Relaxed surfaces of FeSi2 (Fm-3m)

Miller indices refer to the conventional cell with roughly a = 5.3 Å. A slab's termination, or an adsorbate's site, needn't be the most stable one. Unless it was free, the lattice is the bulk crystal's, which may come from another functional.

A (111) slab with S added as an adsorbate (Fe12SSi24, net moment 1.5 μB), relaxed in r2SCAN with the first 18 atoms held:
37
Lattice="0 6.5862 0 -5.7038 3.2931 0 0 0 24.9497" pbc="T T F"
Si 0 0 5.932
Si -1.901 3.293 5.932
Si -3.803 6.586 5.932
Fe -1.901 1.098 6.57
Fe -3.803 4.391 6.57
Fe 0 4.391 6.57
Si -3.803 2.195 7.414
Si 0 2.195 7.414
Si -1.901 5.488 7.414
Si -1.901 1.098 8.924
Si -3.803 4.391 8.924
Si 0 4.391 8.924
Fe -3.803 2.195 9.704
Fe 0 2.195 9.704
Fe -1.901 5.488 9.704
Si 0 0 10.413
Si -1.901 3.293 10.413
Si -3.803 6.586 10.413
Si -0.185 2.207 12.044
Si -3.945 2.278 12.042
Si -2.004 5.643 12.044
Fe -2.055 3.428 12.692
Fe -3.996 6.652 12.692
Fe -0.114 0.066 12.813
Si -2.049 1.183 13.538
Si -3.941 4.483 13.617
Si -0.149 4.464 13.617
Si -2.05 3.322 14.981
Si -3.902 6.7 14.981
Si -0.158 0.091 15.075
Fe -2.113 1.22 15.885
Fe -0.147 4.279 15.979
Fe -3.779 4.574 15.979
Si -4.047 2.336 16.418
Si -0.083 2.007 16.773
Si -1.78 5.655 16.773
S -1.495 0.863 18.094
